Relaxed point defects in ZrSiO4 (I41/amd)

Each is one defect in a periodic cell, named by the atoms that it adds and removes. Nearby atoms may have rearranged, and its site needn't be the most stable one. Unless it was free, the lattice is the bulk crystal's, which may come from another functional.

One interstitial H atom (HO168Si42Zr42, charge +1), loosely relaxed in r2SCAN:
253
Lattice="-13.2472 0 5.9887 -6.6236 -13.2472 0 3.3118 3.3118 14.9718" pbc="T T T"
O -4.534 -8.292 0.323
Si -3.311 -4.968 0.747
O -6.655 -10.38 1.143
O -6.271 -12.817 1.313
O -9.943 -12.817 1.827
O -3.317 -6.188 1.82
O -3.3 -3.748 1.82
Si -6.624 -4.96 2.249
Si -6.601 -11.477 2.309
Zr -3.327 -1.659 2.253
O -1.206 -1.639 2.65
O -7.84 -8.282 2.667
O -5.408 -8.299 2.671
O -5.409 -1.661 2.674
O -12.027 -11.593 3.32
O -7.851 -11.624 3.292
O -7.843 -4.966 3.32
O -5.403 -4.96 3.319
O -5.396 -11.461 3.371
Zr -9.952 -11.593 3.743
Si -6.627 -8.278 3.749
Zr -9.934 -4.972 3.744
Zr -3.314 -4.968 3.745
Si -6.63 -1.658 3.745
O -9.93 -9.503 4.166
O -9.937 -7.064 4.168
O -3.316 -7.059 4.166
O -9.933 -2.875 4.173
O -3.303 -2.873 4.164
O -3.311 -0.437 4.166
O -13.252 -9.513 4.815
O -6.652 -9.497 4.825
O -13.248 -7.078 4.812
O -6.62 -7.058 4.816
O -6.634 -2.876 4.82
O -6.625 -0.44 4.818
O 0.024 -0.425 4.798
Zr -13.241 -11.601 5.245
Si -9.936 -8.284 5.241
Zr -13.25 -5.007 5.224
Zr -6.625 -4.968 5.242
Si -9.947 -1.656 5.244
Si -3.309 -1.656 5.242
Zr -6.622 -11.587 5.277
O -17.785 -11.53 5.642
O -15.338 -11.619 5.678
O -11.154 -11.594 5.664
O -8.716 -11.592 5.66
O -11.162 -4.973 5.667
O -8.72 -4.975 5.664
O -4.533 -4.962 5.663
O -2.092 -4.967 5.662
O -15.342 -8.281 6.315
O -11.158 -8.29 6.312
O -8.719 -8.278 6.317
O -4.534 -8.282 6.313
O -11.177 -1.677 6.312
O -4.53 -1.66 6.311
O -8.733 -1.641 6.328
O -2.087 -1.647 6.311
Si -16.568 -11.563 6.723
Si -9.934 -11.593 6.738
Zr -13.247 -8.301 6.739
Zr -6.629 -8.275 6.743
Si -9.939 -4.981 6.736
Si -3.312 -4.965 6.735
Zr -13.27 -1.785 6.736
Zr -6.619 -1.661 6.736
O -13.251 -10.385 7.164
O -6.622 -10.375 7.17
O -13.246 -6.216 7.16
O -6.625 -6.187 7.161
O -13.256 -3.794 7.159
O -6.632 -3.748 7.164
O -6.617 0.426 7.16
O 0.002 0.437 7.166
H -11.893 0.312 7.4
O -16.532 -10.374 7.819
O -9.934 -10.374 7.811
O -9.939 -6.194 7.813
O -3.313 -6.184 7.806
O -9.936 -3.758 7.81
O -3.309 -3.745 7.808
O -10.157 0.435 7.765
O -3.312 0.435 7.809
Si -13.249 -11.605 8.236
Zr -16.554 -8.272 8.237
Zr -9.938 -8.285 8.236
Zr -3.312 -8.276 8.229
Si -13.247 -5.012 8.243
Si -6.625 -4.969 8.235
Zr -9.923 -1.694 8.24
Zr -3.31 -1.654 8.236
Si 0.003 1.653 8.246
O -14.468 -8.287 8.661
O -12.029 -8.293 8.661
O -7.844 -8.281 8.661
O -5.405 -8.28 8.66
O -12.024 -1.715 8.657
O -5.405 -1.659 8.656
O -1.216 -1.654 8.658
O -7.845 -1.644 8.661
O -14.486 -11.629 9.288
O -12.036 -11.594 9.314
O -14.467 -4.988 9.307
O -12.026 -4.981 9.308
O -7.845 -4.972 9.308
O -5.405 -4.968 9.306
O -1.219 1.653 9.313
O 1.224 1.654 9.316
Si -13.248 -8.289 9.734
Si -6.624 -8.28 9.733
Zr -9.932 -4.98 9.739
Zr -3.31 -4.958 9.723
Si -13.244 -1.661 9.732
Si -6.62 -1.656 9.733
Si 0.003 -1.655 9.732
Zr -3.313 1.655 9.733
Zr -16.55 -11.575 9.76
O -3.314 -7.051 10.148
O -9.943 -0.436 10.137
O -16.549 -9.496 10.165
O -9.935 -9.503 10.159
O -9.936 -7.065 10.159
O -9.924 -2.878 10.156
O -3.311 -2.87 10.154
O -3.314 -0.433 10.155
O -13.255 -9.51 10.806
O -6.621 -9.498 10.81
O -13.244 -7.068 10.806
O -6.623 -7.062 10.809
O -13.266 -2.876 10.806
O -6.626 -2.877 10.803
O -6.619 -0.437 10.807
O 0.006 -0.436 10.807
Si -16.559 -8.273 11.233
Si -9.936 -8.284 11.231
Si -3.314 -8.272 11.209
Zr -13.247 -4.975 11.233
Zr -6.622 -4.968 11.227
Si -9.933 -1.651 11.224
Si -3.313 -1.651 11.229
Zr -6.616 1.649 11.237
Zr -0.001 1.654 11.235
O -4.53 -4.952 11.646
O -2.088 -4.957 11.648
O -17.772 -11.598 11.671
O -15.337 -11.593 11.656
O -11.153 -4.967 11.652
O -8.712 -4.976 11.655
O -4.53 1.658 11.657
O -2.091 1.657 11.656
O 2.092 1.678 11.673
O -15.34 -8.273 12.306
O -11.152 -8.284 12.306
O -8.713 -8.281 12.303
O -4.524 -8.269 12.299
O -11.154 -1.653 12.295
O -4.531 -1.653 12.302
O -8.715 -1.646 12.297
O -2.092 -1.65 12.301
Zr -13.245 -8.283 12.728
Zr -6.632 -8.285 12.721
Si -9.933 -4.968 12.726
Si -3.31 -4.943 12.714
Zr -13.244 -1.661 12.728
Zr -6.623 -1.659 12.727
Zr -0.003 -1.659 12.725
Si -9.926 1.653 12.741
Si -3.31 1.661 12.728
O -13.245 -6.188 13.148
O -6.625 -3.754 13.147
O -13.243 -3.749 13.149
O -13.25 -10.375 13.156
O -6.627 -10.37 13.155
O -6.602 -6.198 13.159
O -6.626 0.435 13.155
O 0.005 0.435 13.157
O -16.551 -10.371 13.806
O -9.93 -10.368 13.802
O -9.932 -6.188 13.8
O -3.315 -6.171 13.78
O -9.932 -3.747 13.796
O -3.308 -3.737 13.801
O -9.925 0.435 13.811
O -3.312 0.442 13.801
Zr -9.93 -8.278 14.226
Zr -3.301 -8.232 14.153
Si -13.244 -4.969 14.222
Si -6.62 -4.97 14.223
Zr -9.933 -1.658 14.222
Zr -3.312 -1.643 14.222
Si -6.626 1.653 14.229
Si -0.004 1.656 14.226
O -14.465 -8.28 14.649
O -12.022 -8.282 14.649
O -7.815 -8.274 14.64
O -12.025 -1.655 14.646
O -7.842 -1.66 14.648
O -1.219 -1.653 14.648
O -5.351 -8.337 14.69
O -5.403 -1.656 14.65
O -14.464 -4.968 15.294
O -12.024 -4.969 15.295
O -7.838 -4.971 15.296
O -5.398 -4.964 15.295
O -7.843 1.654 15.308
O -5.405 1.655 15.3
O -1.217 1.654 15.303
O 1.222 1.666 15.299
Si -13.244 -8.281 15.718
Si -6.607 -8.287 15.725
Zr -9.933 -4.968 15.717
Zr -3.313 -4.936 15.717
Si -6.623 -1.657 15.722
Zr -9.933 1.655 15.733
Zr -3.316 1.659 15.721
O -16.562 -9.497 16.141
O -9.927 -9.499 16.145
O -9.929 -7.062 16.144
O -9.932 -2.876 16.142
O -3.308 -2.871 16.15
O -3.314 -0.432 16.146
O -9.936 -0.434 16.155
O -13.246 -9.498 16.797
O -13.244 -7.062 16.793
O -6.612 -7.063 16.792
O -13.245 -2.875 16.793
O -6.621 -2.877 16.795
O -6.629 -0.438 16.798
Si -9.933 -8.28 17.217
Zr -13.243 -4.965 17.213
Zr -6.626 -4.967 17.217
Si -9.935 -1.66 17.217
Zr -6.627 1.653 17.223
O -11.153 -4.975 17.638
O -8.714 -4.979 17.642
O -4.537 1.661 17.645
O -8.719 1.671 17.666
O -15.343 -8.273 18.275
O -11.151 -8.283 18.293
O -11.154 -1.669 18.292
O -8.718 -1.664 18.294
Zr -13.234 -8.276 18.7
Si -9.936 -4.985 18.711
Si -9.94 1.674 18.738
O -13.236 -6.189 19.136
O -13.25 -3.749 19.14
O -6.641 2.882 19.152
O -9.95 0.428 19.791
O -9.937 2.879 19.843
Si -13.247 -4.969 20.211
O -12.025 -1.663 20.636

One interstitial H atom (HO168Si42Zr42, charge -1), relaxed in r2SCAN:
253
Lattice="-13.2472 0 5.9887 -6.6236 -13.2472 0 3.3118 3.3118 14.9718" pbc="T T T"
O -4.532 -8.295 0.331
Si -3.313 -4.976 0.745
O -6.622 -12.815 0.997
O -6.625 -10.462 1.215
O -9.901 -12.808 1.82
O -3.31 -6.194 1.818
O -3.329 -3.757 1.815
Si -6.621 -4.994 2.241
Zr -3.288 -1.664 2.239
Si -6.625 -11.785 2.305
O -1.246 -1.777 2.637
O -7.846 -8.295 2.684
O -5.403 -8.294 2.684
O -5.399 -1.656 2.668
H -0.007 0.001 2.994
O -12.024 -11.599 3.317
O -7.842 -4.974 3.314
O -5.404 -4.977 3.319
O -7.872 -11.469 3.352
O -5.377 -11.472 3.351
Zr -9.931 -4.969 3.738
Zr -3.312 -4.96 3.739
Si -6.618 -1.658 3.74
Zr -9.915 -11.583 3.752
Si -6.624 -8.283 3.754
O -9.956 -9.492 4.175
O -9.936 -7.057 4.169
O -3.313 -7.05 4.171
O -9.923 -2.878 4.157
O -3.338 -2.879 4.174
O -3.28 -0.438 4.169
O -13.248 -9.505 4.814
O -13.248 -7.068 4.814
O -6.625 -7.047 4.812
O -6.624 -2.876 4.813
O -6.624 -0.437 4.812
O -6.624 -9.467 4.86
O 0.002 -0.43 4.992
Zr -13.243 -11.594 5.237
Si -9.941 -8.274 5.245
Zr -13.245 -4.982 5.236
Zr -6.62 -4.963 5.237
Si -9.927 -1.657 5.227
Si -3.314 -1.658 5.243
Zr -6.625 -11.561 5.274
O -17.757 -11.576 5.642
O -15.328 -11.602 5.668
O -11.157 -11.594 5.673
O -8.717 -11.579 5.693
O -11.148 -4.973 5.659
O -8.711 -4.97 5.661
O -4.532 -4.968 5.667
O -2.092 -4.949 5.659
O -15.339 -8.277 6.311
O -11.16 -8.275 6.318
O -8.722 -8.271 6.319
O -4.528 -8.27 6.319
O -11.153 -1.665 6.285
O -8.713 -1.65 6.305
O -2.114 -1.668 6.336
O -4.542 -1.643 6.31
Si -16.556 -11.587 6.734
Zr -13.251 -8.281 6.741
Zr -6.625 -8.263 6.742
Si -9.93 -4.97 6.733
Si -3.308 -4.962 6.735
Zr -13.245 -1.683 6.703
Zr -6.628 -1.651 6.74
Si -9.943 -11.588 6.751
O -13.246 -3.777 7.117
O -13.247 -10.368 7.165
O -6.629 -10.349 7.184
O -13.247 -6.198 7.166
O -6.623 -6.177 7.164
O -6.623 -3.74 7.165
O -6.622 0.44 7.166
O -0.005 0.453 7.215
O -16.533 -10.365 7.804
O -9.946 -10.366 7.821
O -9.935 -6.187 7.809
O -3.304 -6.182 7.808
O -9.914 -3.752 7.804
O -3.319 -3.747 7.814
O -9.966 0.441 7.808
O -3.32 0.442 7.826
Si -13.253 -11.587 8.238
Zr -16.558 -8.284 8.239
Zr -9.939 -8.276 8.24
Zr -3.309 -8.275 8.236
Si -13.247 -4.962 8.223
Si -6.622 -4.958 8.238
Zr -9.956 -1.66 8.226
Zr -3.311 -1.655 8.237
Si -6.628 -11.569 8.257
O -11.999 -1.77 8.626
O -14.466 -8.269 8.659
O -12.028 -8.27 8.664
O -7.845 -8.268 8.665
O -5.403 -8.267 8.665
O -5.405 -1.653 8.662
O -1.228 -1.659 8.673
O -7.846 -1.645 8.66
O -14.471 -11.589 9.31
O -12.032 -11.582 9.312
O -14.468 -4.951 9.293
O -7.84 -4.964 9.31
O -5.402 -4.963 9.31
O -12.025 -4.949 9.293
O -1.225 1.683 9.329
O 1.219 1.683 9.322
Zr -16.582 -11.58 9.738
Si -13.249 -8.251 9.737
Si -6.624 -8.271 9.736
Zr -9.934 -4.958 9.728
Zr -3.31 -4.968 9.733
Si -0.002 -1.654 9.733
Si -6.628 -1.648 9.732
Si -13.247 -1.459 9.673
Zr -3.317 1.658 9.744
O -16.542 -9.488 10.163
O -9.938 -9.495 10.162
O -9.935 -7.054 10.159
O -3.31 -7.06 10.151
O -9.911 -2.878 10.161
O -3.317 -2.879 10.161
O -9.968 -0.436 10.158
O -3.316 -0.436 10.165
O -13.249 -9.477 10.806
O -6.626 -9.491 10.807
O -6.626 -7.051 10.807
O -13.248 -7.025 10.8
O -6.623 -2.87 10.805
O -13.247 -2.783 10.763
O -6.62 -0.429 10.805
O -0.003 -0.434 10.805
Zr -13.253 -11.577 11.226
Si -16.557 -8.269 11.233
Si -9.935 -8.274 11.231
Si -3.31 -8.279 11.228
Zr -6.622 -4.963 11.233
Zr -13.248 -4.874 11.199
Si -9.935 -1.656 11.231
Si -3.313 -1.659 11.233
Zr -0.002 1.66 11.232
O -11.155 -4.953 11.646
O 2.093 1.631 11.638
O -17.78 -11.579 11.679
O -15.338 -11.59 11.659
O -8.714 -4.97 11.655
O -4.53 -4.977 11.659
O -2.093 -4.977 11.657
O -4.536 1.656 11.657
O -2.098 1.652 11.66
O -15.339 -8.268 12.306
O -11.154 -8.275 12.302
O -8.716 -8.277 12.304
O -4.536 -8.274 12.288
O -11.135 -1.669 12.324
O -4.532 -1.662 12.305
O -2.093 -1.664 12.303
O -8.707 -1.644 12.297
Si -16.554 -11.587 12.735
Zr -13.246 -8.251 12.718
Zr -6.619 -8.276 12.728
Si -9.938 -4.967 12.722
Si -3.311 -4.974 12.736
Zr -0.002 -1.658 12.724
Zr -13.249 -1.645 12.723
Zr -6.622 -1.649 12.726
Si -3.316 1.647 12.732
O -13.243 -10.36 13.147
O -6.629 -10.374 13.142
O -13.247 -6.175 13.145
O -13.248 -3.741 13.136
O -6.62 0.444 13.148
O -0.009 0.433 13.145
O -6.63 -6.181 13.15
O -6.617 -3.745 13.154
O -16.55 -10.366 13.804
O -9.939 -10.378 13.802
O -9.941 -6.188 13.795
O -3.31 -6.192 13.814
O -9.929 -3.752 13.799
O -3.311 -3.758 13.804
O -9.929 0.441 13.808
O -3.315 0.426 13.802
Zr -9.936 -8.284 14.223
Zr -3.31 -8.288 14.226
Si -13.248 -4.959 14.214
Si -6.621 -4.966 14.227
Zr -9.939 -1.658 14.222
Zr -3.312 -1.682 14.232
Si -6.618 1.666 14.217
Si -0.005 1.654 14.215
O -14.465 -8.269 14.646
O -12.026 -8.271 14.645
O -5.423 -8.264 14.626
O -7.843 -1.657 14.646
O -5.404 -1.658 14.648
O -1.22 -1.665 14.644
O -7.852 -8.289 14.653
O -12.023 -1.659 14.661
O -14.466 -4.955 15.292
O -12.029 -4.956 15.29
O -7.845 -4.962 15.295
O -5.404 -4.981 15.304
O 1.222 1.645 15.271
O -7.837 1.662 15.289
O -5.399 1.657 15.293
O -1.22 1.658 15.291
Si -13.245 -8.274 15.717
Si -6.623 -8.276 15.719
Zr -9.937 -4.971 15.717
Si -6.624 -1.66 15.719
Zr -3.305 1.644 15.723
Zr -9.934 1.654 15.717
Zr -3.311 -5.058 15.751
O -16.554 -9.5 16.145
O -9.938 -9.504 16.144
O -9.935 -7.063 16.144
O -9.932 -2.882 16.143
O -3.31 -2.908 16.149
O -3.308 -0.456 16.144
O -9.932 -0.443 16.142
O -13.243 -9.498 16.784
O -13.242 -7.055 16.789
O -6.649 -7.054 16.788
O -13.249 -2.873 16.798
O -6.623 -2.88 16.791
O -6.622 -0.439 16.788
Si -9.931 -8.284 17.218
Zr -13.249 -4.965 17.217
Zr -6.625 -4.974 17.221
Si -9.934 -1.663 17.214
Zr -6.619 1.656 17.206
O -11.157 -4.971 17.64
O -8.719 -4.969 17.64
O -8.71 1.631 17.62
O -4.526 1.649 17.637
O -15.33 -8.275 18.276
O -11.154 -8.28 18.288
O -11.155 -1.666 18.285
O -8.713 -1.666 18.285
Zr -13.248 -8.279 18.713
Si -9.937 -4.975 18.712
Si -9.931 1.636 18.692
O -13.24 -6.186 19.136
O -13.255 -3.751 19.142
O -6.616 2.872 19.123
O -9.93 2.861 19.734
O -9.931 0.417 19.765
Si -13.251 -4.972 20.215
O -12.03 -1.664 20.631

One interstitial Li atom (LiO168Si42Zr42, charge +1), loosely relaxed in r2SCAN:
253
Lattice="-13.2472 0 5.9887 -6.6236 -13.2472 0 3.3118 3.3118 14.9718" pbc="T T T"
O -4.533 -8.28 0.326
Si -3.31 -4.986 0.743
O -6.614 -12.818 1.199
O -6.628 -10.363 1.173
O -3.311 -6.196 1.824
O -3.31 -3.761 1.814
O -9.921 -12.811 1.852
Si -6.609 -11.572 2.243
Si -6.622 -4.961 2.244
Zr -3.36 -1.701 2.217
O -7.849 -8.274 2.673
O -5.407 -8.276 2.671
O -5.409 -1.648 2.668
O -1.199 -1.643 2.73
O -12.061 -11.585 3.316
O -7.856 -11.611 3.308
O -7.841 -4.959 3.317
O -5.401 -4.964 3.317
Zr -10.037 -11.49 3.742
Si -6.627 -8.267 3.741
Zr -9.934 -4.951 3.74
Zr -3.311 -4.984 3.746
Si -6.633 -1.65 3.741
Li -1.545 -0.11 3.744
O -3.334 -2.873 4.15
O -9.941 -9.466 4.169
O -3.313 -7.065 4.169
O -9.937 -7.038 4.163
O -9.93 -2.867 4.164
O -3.291 -0.425 4.177
O -13.247 -9.5 4.814
O -6.632 -9.492 4.816
O -13.247 -7.06 4.816
O -6.623 -7.053 4.817
O -6.624 -2.868 4.813
O -0.008 -0.457 4.755
O -6.622 -0.429 4.811
Si -9.936 -8.243 5.246
Zr -13.245 -4.971 5.238
Zr -6.624 -4.961 5.239
Si -3.325 -1.673 5.241
Si -9.93 -1.649 5.236
Zr -13.278 -11.586 5.252
Zr -6.578 -11.541 5.267
O -8.715 -11.61 5.632
O -17.791 -11.592 5.67
O -15.352 -11.592 5.669
O -11.16 -11.566 5.657
O -11.155 -4.958 5.667
O -8.714 -4.963 5.661
O -4.53 -4.966 5.661
O -2.092 -4.968 5.663
O -15.341 -8.283 6.313
O -11.156 -8.266 6.313
O -8.714 -8.265 6.31
O -4.535 -8.284 6.311
O -11.151 -1.652 6.305
O -4.534 -1.657 6.311
O -2.081 -1.667 6.286
O -8.71 -1.65 6.309
Si -16.571 -11.594 6.741
Si -9.926 -11.593 6.724
Zr -13.251 -8.278 6.738
Zr -6.623 -8.261 6.746
Si -9.932 -4.966 6.736
Si -3.312 -4.969 6.737
Zr -13.231 -1.661 6.719
Zr -6.623 -1.655 6.739
O 0.008 0.437 7.137
O -13.254 -10.372 7.16
O -6.617 -10.373 7.159
O -13.249 -6.187 7.159
O -6.622 -6.181 7.161
O -13.26 -3.743 7.17
O -6.622 -3.743 7.16
O -6.623 0.437 7.156
O -16.565 -10.375 7.814
O -9.917 -10.373 7.796
O -9.933 -6.187 7.808
O -3.314 -6.187 7.81
O -9.924 -3.748 7.81
O -3.309 -3.746 7.805
O -9.944 0.433 7.813
O -3.31 0.431 7.792
Si -13.244 -11.592 8.232
Zr -16.559 -8.285 8.235
Zr -9.935 -8.277 8.237
Zr -3.313 -8.278 8.236
Si -13.248 -4.972 8.236
Si -6.623 -4.962 8.234
Zr -9.902 -1.663 8.226
Zr -3.308 -1.659 8.239
Si 0.004 1.646 8.229
O -11.988 -1.718 8.634
O -1.213 -1.655 8.65
O -14.468 -8.284 8.658
O -12.028 -8.288 8.656
O -7.842 -8.28 8.656
O -5.407 -8.277 8.658
O -7.83 -1.655 8.658
O -5.394 -1.655 8.656
O -18.656 -11.565 9.323
O -14.463 -11.597 9.304
O -12.02 -11.592 9.298
O -14.466 -4.969 9.311
O -12.026 -4.977 9.306
O -7.842 -4.967 9.306
O -5.403 -4.965 9.305
O -1.216 1.645 9.297
O 1.222 1.647 9.302
Zr -16.544 -11.593 9.731
Si -13.247 -8.293 9.728
Si -6.625 -8.281 9.734
Zr -9.931 -4.973 9.731
Zr -3.313 -4.969 9.734
Si -13.154 -1.75 9.732
Si -6.61 -1.659 9.732
Si 0.003 -1.658 9.731
Zr -3.307 1.655 9.727
O -3.306 -0.435 10.148
O -16.56 -9.505 10.157
O -9.932 -9.503 10.152
O -9.934 -7.065 10.155
O -3.318 -7.061 10.158
O -9.925 -2.878 10.158
O -3.307 -2.874 10.151
O -9.936 -0.439 10.152
O -13.247 -9.51 10.802
O -6.625 -9.503 10.804
O -13.247 -7.074 10.803
O -6.625 -7.063 10.808
O -13.189 -2.916 10.83
O -6.618 -2.878 10.803
O -6.616 -0.439 10.802
O 0.003 -0.438 10.802
Si -16.56 -8.285 11.23
Si -9.935 -8.284 11.228
Si -3.322 -8.28 11.231
Zr -13.242 -5.004 11.239
Zr -6.623 -4.972 11.227
Si -9.928 -1.657 11.228
Si -3.308 -1.654 11.224
Zr -6.614 1.65 11.227
Zr 0.002 1.653 11.228
O -4.526 1.655 11.648
O -17.765 -11.592 11.659
O -15.33 -11.596 11.65
O -11.152 -4.979 11.654
O -8.714 -4.97 11.654
O -4.533 -4.968 11.654
O -2.094 -4.967 11.655
O -2.086 1.656 11.651
O 2.092 1.656 11.655
O -15.34 -8.283 12.302
O -11.155 -8.284 12.3
O -8.717 -8.284 12.304
O -4.539 -8.281 12.309
O -8.713 -1.655 12.303
O -4.527 -1.654 12.297
O -2.09 -1.653 12.299
O -11.157 -1.647 12.294
Zr -13.248 -8.291 12.726
Zr -6.628 -8.281 12.728
Si -9.933 -4.971 12.727
Si -3.314 -4.967 12.727
Zr -13.238 -1.676 12.745
Zr -6.617 -1.659 12.724
Zr 0.002 -1.661 12.724
Si -9.917 1.655 12.731
Si -3.308 1.656 12.722
O -13.248 -10.377 13.149
O -6.623 -3.75 13.148
O -6.622 0.433 13.149
O -6.615 -10.374 13.158
O -13.248 -6.196 13.152
O -6.626 -6.192 13.157
O -13.249 -3.756 13.16
O 0.008 0.433 13.154
O -16.552 -10.372 13.8
O -9.935 -10.373 13.798
O -9.93 -6.188 13.802
O -3.316 -6.187 13.801
O -9.939 -3.748 13.796
O -3.313 -3.747 13.8
O -9.927 0.434 13.8
O -3.312 0.438 13.796
Zr -9.941 -8.279 14.219
Zr -3.318 -8.274 14.218
Si -13.249 -4.978 14.229
Si -6.626 -4.967 14.222
Zr -9.928 -1.657 14.225
Zr -3.311 -1.655 14.219
Si -6.628 1.652 14.222
Si 0.009 1.652 14.225
O -14.47 -8.282 14.646
O -12.032 -8.283 14.648
O -12.026 -1.657 14.643
O -7.84 -1.652 14.645
O -5.4 -1.65 14.645
O -1.219 -1.664 14.646
O -7.846 -8.296 14.66
O -5.404 -8.279 14.665
O -14.469 -4.976 15.299
O -12.029 -4.976 15.299
O -7.845 -4.959 15.296
O -5.408 -4.965 15.299
O -1.219 1.649 15.296
O -7.846 1.655 15.295
O -5.407 1.656 15.293
O 1.218 1.65 15.319
Si -13.253 -8.279 15.72
Si -6.627 -8.288 15.733
Zr -9.939 -4.965 15.72
Zr -3.313 -4.955 15.716
Si -6.62 -1.645 15.716
Zr -9.934 1.657 15.722
Zr -3.328 1.656 15.709
O -16.567 -9.499 16.147
O -9.95 -9.5 16.147
O -9.95 -7.06 16.144
O -9.933 -2.875 16.144
O -3.313 -2.871 16.146
O -9.934 -0.436 16.144
O -3.307 -0.43 16.143
O -13.256 -9.498 16.792
O -13.255 -7.06 16.793
O -6.652 -7.054 16.799
O -13.246 -2.877 16.79
O -6.622 -2.864 16.789
O -6.623 -0.428 16.79
Si -9.972 -8.278 17.211
Zr -13.25 -4.97 17.221
Zr -6.628 -4.935 17.205
Si -9.933 -1.655 17.217
Zr -6.63 1.662 17.214
O -11.156 -4.967 17.642
O -8.715 -4.967 17.643
O -8.717 1.659 17.646
O -4.535 1.66 17.638
O -15.351 -8.281 18.293
O -11.177 -8.278 18.294
O -11.153 -1.656 18.291
O -8.714 -1.652 18.291
Zr -13.266 -8.276 18.713
Si -9.937 -4.967 18.714
Si -9.937 1.658 18.716
O -13.252 -6.189 19.141
O -13.248 -3.75 19.139
O -6.622 2.882 19.137
O -9.937 0.439 19.792
O -9.941 2.875 19.796
Si -13.25 -4.969 20.212
O -12.025 -1.666 20.635

One interstitial Zn atom (O64Si16ZnZr16, charge +2), loosely relaxed in r2SCAN:
97
Lattice="6.6236 -6.6236 5.9887 6.6236 6.6236 5.9887 -6.6236 -6.6236 5.9887" pbc="T T T"
O 1.241 -1.543 2.642
O -1.212 -1.711 2.653
Si 0.003 -1.63 3.733
Zr 3.366 1.696 3.775
O 3.333 -0.438 4.132
O 3.334 -2.874 4.18
O 0.062 -2.855 4.787
O -0.028 -0.403 4.791
Zr 0.032 -4.95 5.22
Si 3.317 -1.631 5.245
O -2.059 -4.859 5.591
O 2.093 1.654 5.622
O 2.095 -4.969 5.669
O 4.518 -4.953 5.651
O 4.534 1.679 5.668
O -4.545 -5.041 5.835
O 2.091 -1.628 6.305
O 4.537 -1.628 6.31
Si 3.31 -4.955 6.746
Si -3.177 -4.858 6.721
Zr 0.003 -1.643 6.736
Zr 6.624 -1.628 6.738
Si 3.295 1.665 6.725
Zr 6.469 4.836 6.678
O 6.544 -3.712 7.134
O 6.625 0.438 7.149
O -0.03 -6.174 7.153
O 6.419 -6.155 7.195
O 0.003 -3.733 7.156
O 6.655 2.859 7.15
Zn -4.967 -6.488 7.478
O -3.107 -6.155 7.775
O 3.342 -6.174 7.816
O -3.231 -3.711 7.836
O 3.31 -3.734 7.814
O 3.299 0.452 7.804
O 3.286 2.886 7.797
Si 0.002 -4.954 8.224
Si 6.491 -4.86 8.249
Zr 3.308 -1.646 8.233
Si 6.634 1.639 8.231
Zr -3.157 -8.413 8.29
Zr 3.297 -8.264 8.251
O -1.168 -8.3 8.669
O 1.241 -8.246 8.652
O 5.394 -1.658 8.668
O -1.224 -1.628 8.661
O 1.221 -1.628 8.665
O 7.837 -1.647 8.652
O 7.858 -5.041 9.137
O -1.207 -4.953 9.318
O 1.218 -4.97 9.3
O 7.85 1.65 9.302
O 5.406 1.668 9.277
O 5.372 -4.862 9.379
Si 0.052 -8.272 9.741
Zr 3.282 -4.95 9.75
Si -0.004 -1.631 9.726
Si 6.621 -1.649 9.73
Zr 9.927 1.635 9.746
Zr 3.329 1.668 9.69
O 3.271 -9.502 10.163
O 3.33 -7.052 10.156
O 3.251 -2.854 10.181
O 9.895 -2.869 10.158
O 3.342 -0.403 10.179
O 9.924 -0.429 10.158
O 0.039 -9.493 10.8
O 0.011 -7.052 10.8
O -0.022 -2.875 10.79
O 6.664 -2.88 10.795
O -0.02 -0.438 10.839
O 6.606 -0.429 10.803
Zr -0.054 -11.551 11.195
Si 3.315 -8.272 11.229
Zr 0.008 -4.988 11.209
Si 3.31 -1.63 11.237
Si 9.884 -1.648 11.217
Zr 6.602 -4.957 11.272
O 2.085 -4.973 11.657
O 4.529 -4.953 11.682
O 2.098 -8.271 12.307
O 4.543 -8.282 12.29
O 4.524 -1.71 12.317
O 11.103 -1.678 12.29
O 8.694 -1.623 12.307
O 2.07 -1.544 12.327
Si 3.302 -4.983 12.729
Zr 6.639 -1.641 12.709
O 6.637 -6.172 13.155
O 6.65 -3.736 13.163
O 3.31 -6.185 13.809
O 3.28 -3.764 13.809
Zr 3.314 -8.249 14.218
Si 6.64 -4.958 14.233
O 7.841 -4.97 15.336
O 5.402 -4.945 15.291
